Relaxed structures from a DFT study of BCl3 adsorbed on bare Pd(111)

They can include metastable forms and reference structures, such as a clean host or a free molecule. Learned potentials proposed many of the starting structures, and made any amorphous part.

A slab (BCl3Pd64), relaxed in r2SCAN+rVV10 with the first 32 atoms held:
68
Lattice="11.0037 0 0 -5.5019 9.5295 0 0 0 28" pbc="T T F"
Pd 0 1.589 5
Pd 2.751 1.589 5
Pd 5.503 1.589 5
Pd 8.254 1.589 5
Pd -1.375 3.971 5
Pd 1.375 3.971 5
Pd 4.127 3.971 5
Pd 6.878 3.971 5
Pd -2.751 6.354 5
Pd 0 6.354 5
Pd 2.751 6.354 5
Pd 5.503 6.354 5
Pd -4.127 8.736 5
Pd -1.375 8.736 5
Pd 1.375 8.736 5
Pd 4.127 8.736 5
Pd 1.375 0.794 7.246
Pd 4.127 0.794 7.246
Pd 6.878 0.794 7.246
Pd 9.629 0.794 7.246
Pd 0 3.177 7.246
Pd 2.751 3.177 7.246
Pd 5.503 3.177 7.246
Pd 8.254 3.177 7.246
Pd -1.375 5.559 7.246
Pd 1.375 5.559 7.246
Pd 4.127 5.559 7.246
Pd 6.878 5.559 7.246
Pd -2.751 7.942 7.246
Pd 0 7.942 7.246
Pd 2.751 7.942 7.246
Pd 5.503 7.942 7.246
Pd 8.26 0.007 9.471
Pd -1.366 2.397 9.51
Pd 1.389 2.372 9.472
Pd 4.131 2.382 9.476
Pd 6.882 2.378 9.474
Pd -2.735 4.757 9.491
Pd 0.006 4.752 9.468
Pd 2.757 4.773 9.489
Pd 5.51 4.761 9.477
Pd 1.391 7.147 9.467
Pd 4.115 7.137 9.509
Pd 6.872 7.143 9.473
Pd -1.378 7.15 9.469
Pd -5.497 9.527 9.473
Pd -2.733 9.516 9.508
Pd -0.005 9.519 9.49
Pd 0.026 1.567 11.738
Pd 2.774 1.573 11.741
Pd 5.523 1.589 11.727
Pd 8.269 1.585 11.733
Pd 1.404 3.933 11.713
Pd 4.144 3.956 11.731
Pd 6.885 3.963 11.73
Pd -2.768 6.347 11.714
Pd 0.01 6.347 11.699
Pd 5.51 6.342 11.741
Pd -4.125 8.726 11.739
Pd 4.148 8.74 11.734
Pd 1.409 8.752 11.711
Pd -1.346 3.971 11.817
Pd 2.747 6.351 11.819
Pd -1.356 8.71 11.818
B 0.012 6.344 13.733
Cl -0.885 4.801 14.23
Cl 1.797 6.333 14.229
Cl -0.874 7.89 14.238

A slab (BCl3Pd64), relaxed in r2SCAN+rVV10 with the first 32 atoms held:
68
Lattice="11.0037 0 0 -5.5019 9.5295 0 0 0 28" pbc="T T F"
Pd 0 1.589 5
Pd 2.751 1.589 5
Pd 5.503 1.589 5
Pd 8.254 1.589 5
Pd -1.375 3.971 5
Pd 1.375 3.971 5
Pd 4.127 3.971 5
Pd 6.878 3.971 5
Pd -2.751 6.354 5
Pd 0 6.354 5
Pd 2.751 6.354 5
Pd 5.503 6.354 5
Pd -4.127 8.736 5
Pd -1.375 8.736 5
Pd 1.375 8.736 5
Pd 4.127 8.736 5
Pd 1.375 0.794 7.246
Pd 4.127 0.794 7.246
Pd 6.878 0.794 7.246
Pd 9.629 0.794 7.246
Pd 0 3.177 7.246
Pd 2.751 3.177 7.246
Pd 5.503 3.177 7.246
Pd 8.254 3.177 7.246
Pd -1.375 5.559 7.246
Pd 1.375 5.559 7.246
Pd 4.127 5.559 7.246
Pd 6.878 5.559 7.246
Pd -2.751 7.942 7.246
Pd 0 7.942 7.246
Pd 2.751 7.942 7.246
Pd 5.503 7.942 7.246
Pd 2.758 0.011 9.49
Pd -1.359 2.376 9.473
Pd 1.396 2.374 9.508
Pd 4.123 2.384 9.469
Pd 6.893 2.384 9.468
Pd 0.005 4.762 9.473
Pd 2.752 4.773 9.473
Pd 5.517 4.755 9.49
Pd 8.245 4.75 9.51
Pd -4.12 7.146 9.475
Pd -1.377 7.138 9.471
Pd 4.134 7.143 9.477
Pd 1.379 7.163 9.509
Pd -5.499 9.526 9.476
Pd 0.009 9.517 9.468
Pd 2.748 9.521 9.489
Pd 0.025 1.577 11.741
Pd 5.513 1.584 11.699
Pd 8.3 1.583 11.714
Pd -1.344 3.959 11.738
Pd 1.385 3.975 11.739
Pd 4.123 3.989 11.714
Pd -2.739 6.341 11.733
Pd 0.008 6.333 11.734
Pd 2.765 6.352 11.741
Pd 5.513 6.351 11.73
Pd -4.116 8.718 11.727
Pd -1.372 8.699 11.711
Pd 4.149 8.728 11.731
Pd 2.783 1.585 11.818
Pd 6.893 3.946 11.817
Pd 1.376 8.741 11.819
B 5.515 1.584 13.733
Cl 6.421 0.045 14.229
Cl 3.734 1.575 14.239
Cl 6.401 3.133 14.23

A slab (BCl3Pd64), relaxed in r2SCAN+rVV10 with the first 32 atoms held:
68
Lattice="11.0037 0 0 -5.5019 9.5295 0 0 0 28" pbc="T T F"
Pd 0 1.589 5
Pd 2.751 1.589 5
Pd 5.503 1.589 5
Pd 8.254 1.589 5
Pd -1.375 3.971 5
Pd 1.375 3.971 5
Pd 4.127 3.971 5
Pd 6.878 3.971 5
Pd -2.751 6.354 5
Pd 0 6.354 5
Pd 2.751 6.354 5
Pd 5.503 6.354 5
Pd -4.127 8.736 5
Pd -1.375 8.736 5
Pd 1.375 8.736 5
Pd 4.127 8.736 5
Pd 1.375 0.794 7.246
Pd 4.127 0.794 7.246
Pd 6.878 0.794 7.246
Pd 9.629 0.794 7.246
Pd 0 3.177 7.246
Pd 2.751 3.177 7.246
Pd 5.503 3.177 7.246
Pd 8.254 3.177 7.246
Pd -1.375 5.559 7.246
Pd 1.375 5.559 7.246
Pd 4.127 5.559 7.246
Pd 6.878 5.559 7.246
Pd -2.751 7.942 7.246
Pd 0 7.942 7.246
Pd 2.751 7.942 7.246
Pd 5.503 7.942 7.246
Pd 5.499 0.001 9.469
Pd 8.268 0.002 9.468
Pd 1.38 2.38 9.472
Pd 4.128 2.39 9.473
Pd 6.892 2.373 9.49
Pd 9.621 2.368 9.509
Pd -2.745 4.764 9.475
Pd -0.002 4.755 9.471
Pd 2.755 4.78 9.509
Pd 5.509 4.76 9.477
Pd -4.124 7.144 9.476
Pd 1.384 7.134 9.468
Pd 4.123 7.138 9.488
Pd -1.369 7.157 9.49
Pd -5.486 9.523 9.473
Pd -2.73 9.521 9.508
Pd 0.031 1.577 11.738
Pd 2.76 1.592 11.739
Pd 5.498 1.607 11.714
Pd 1.383 3.95 11.734
Pd -1.364 3.959 11.733
Pd 4.14 3.969 11.74
Pd 6.888 3.968 11.73
Pd -2.741 6.335 11.727
Pd 0.003 6.317 11.711
Pd 5.524 6.345 11.731
Pd -4.101 8.723 11.741
Pd 1.387 8.731 11.7
Pd 4.174 8.73 11.713
Pd 8.268 1.563 11.817
Pd 2.751 6.358 11.818
Pd -1.343 8.732 11.818
B 1.393 8.733 13.734
Cl 7.786 0.75 14.23
Cl 2.293 7.192 14.23
Cl -0.388 8.732 14.24

A slab (BCl3Pd64), relaxed in rev-vdW-DF2 with the first 32 atoms held:
68
Lattice="11.0752 0 0 -5.5376 9.5914 0 0 0 28.182" pbc="T T F"
Pd 0 1.599 5.033
Pd 2.769 1.599 5.033
Pd 5.539 1.599 5.033
Pd 8.308 1.599 5.033
Pd -1.384 3.997 5.033
Pd 1.384 3.997 5.033
Pd 4.154 3.997 5.033
Pd 6.923 3.997 5.033
Pd -2.769 6.395 5.033
Pd 0 6.395 5.033
Pd 2.769 6.395 5.033
Pd 5.539 6.395 5.033
Pd -4.154 8.793 5.033
Pd -1.384 8.793 5.033
Pd 1.384 8.793 5.033
Pd 4.154 8.793 5.033
Pd 1.384 0.799 7.293
Pd 4.154 0.799 7.293
Pd 6.923 0.799 7.293
Pd 9.692 0.799 7.293
Pd 0 3.198 7.293
Pd 2.769 3.198 7.293
Pd 5.539 3.198 7.293
Pd 8.308 3.198 7.293
Pd -1.384 5.595 7.293
Pd 1.384 5.595 7.293
Pd 4.154 5.595 7.293
Pd 6.923 5.595 7.293
Pd -2.769 7.994 7.293
Pd 0 7.994 7.293
Pd 2.769 7.994 7.293
Pd 5.539 7.994 7.293
Pd 0 0.014 9.549
Pd 8.303 0.001 9.536
Pd 1.375 2.403 9.529
Pd 4.161 2.403 9.527
Pd 6.932 2.396 9.532
Pd -2.77 4.796 9.534
Pd -0.005 4.806 9.533
Pd 2.778 4.79 9.549
Pd 1.385 7.193 9.537
Pd 4.153 7.196 9.535
Pd 6.915 7.188 9.531
Pd -2.767 9.584 9.528
Pd -0.01 9.587 9.548
Pd -1.37 2.393 9.567
Pd 5.524 4.785 9.568
Pd -1.387 7.212 9.567
Pd 2.77 1.6 11.775
Pd 5.571 1.601 11.782
Pd 8.32 1.595 11.811
Pd -1.386 4.006 11.809
Pd 1.37 4.021 11.782
Pd 6.939 3.992 11.809
Pd -2.774 6.382 11.805
Pd 0.001 6.401 11.812
Pd 2.768 6.398 11.801
Pd 5.536 6.39 11.804
Pd -4.161 8.765 11.78
Pd 1.393 8.792 11.802
Pd 4.152 8.783 11.799
Pd 0.023 1.602 11.889
Pd 4.154 3.978 11.888
Pd -1.396 8.807 11.889
B 2.77 1.601 13.828
Cl 3.675 0.057 14.326
Cl 0.984 1.595 14.332
Cl 3.66 3.152 14.325

A slab (BCl3Pd64), relaxed in vdW-DF2 with the first 32 atoms held:
68
Lattice="11.5682 0 0 -5.7841 10.0183 0 0 0 29.4364" pbc="T T F"
Pd 0 1.671 5.257
Pd 2.892 1.671 5.257
Pd 5.785 1.671 5.257
Pd 8.677 1.671 5.257
Pd -1.446 4.175 5.257
Pd 1.445 4.175 5.257
Pd 4.339 4.175 5.257
Pd 7.231 4.175 5.257
Pd -2.892 6.68 5.257
Pd 0 6.68 5.257
Pd 2.892 6.68 5.257
Pd 5.785 6.68 5.257
Pd -4.339 9.184 5.257
Pd -1.446 9.184 5.257
Pd 1.445 9.184 5.257
Pd 4.339 9.184 5.257
Pd 1.445 0.835 7.618
Pd 4.339 0.835 7.618
Pd 7.231 0.835 7.618
Pd 10.123 0.835 7.618
Pd 0 3.34 7.618
Pd 2.892 3.34 7.618
Pd 5.785 3.34 7.618
Pd 8.677 3.34 7.618
Pd -1.446 5.844 7.618
Pd 1.445 5.844 7.618
Pd 4.339 5.844 7.618
Pd 7.231 5.844 7.618
Pd -2.892 8.349 7.618
Pd 0 8.349 7.618
Pd 2.892 8.349 7.618
Pd 5.785 8.349 7.618
Pd 7.226 7.508 9.949
Pd 0.003 0.012 9.965
Pd 2.898 0.004 9.965
Pd 8.675 0 9.957
Pd -1.426 2.498 9.985
Pd 1.452 2.499 9.966
Pd 4.336 2.502 9.965
Pd 7.24 2.502 9.95
Pd -2.891 5.008 9.954
Pd -0.002 5.016 9.95
Pd 2.902 5.003 9.964
Pd 5.773 4.996 9.984
Pd -1.448 7.533 9.983
Pd 1.448 7.511 9.958
Pd 4.341 7.515 9.955
Pd -0.007 10.012 9.965
Pd 5.827 1.668 12.292
Pd 8.694 1.663 12.33
Pd -1.444 4.182 12.33
Pd 1.434 4.201 12.292
Pd 7.253 4.167 12.328
Pd -2.891 6.663 12.324
Pd 0.005 6.683 12.33
Pd 2.897 6.681 12.32
Pd 5.79 6.669 12.325
Pd -4.345 9.149 12.288
Pd 1.461 9.179 12.322
Pd 4.341 9.171 12.317
Pd 0.017 1.671 12.388
Pd 2.897 1.669 12.418
Pd 4.347 4.16 12.382
Pd -1.448 9.187 12.388
B 2.889 1.667 14.567
Cl 3.798 0.118 15.055
Cl 1.092 1.655 15.053
Cl 3.776 3.228 15.056
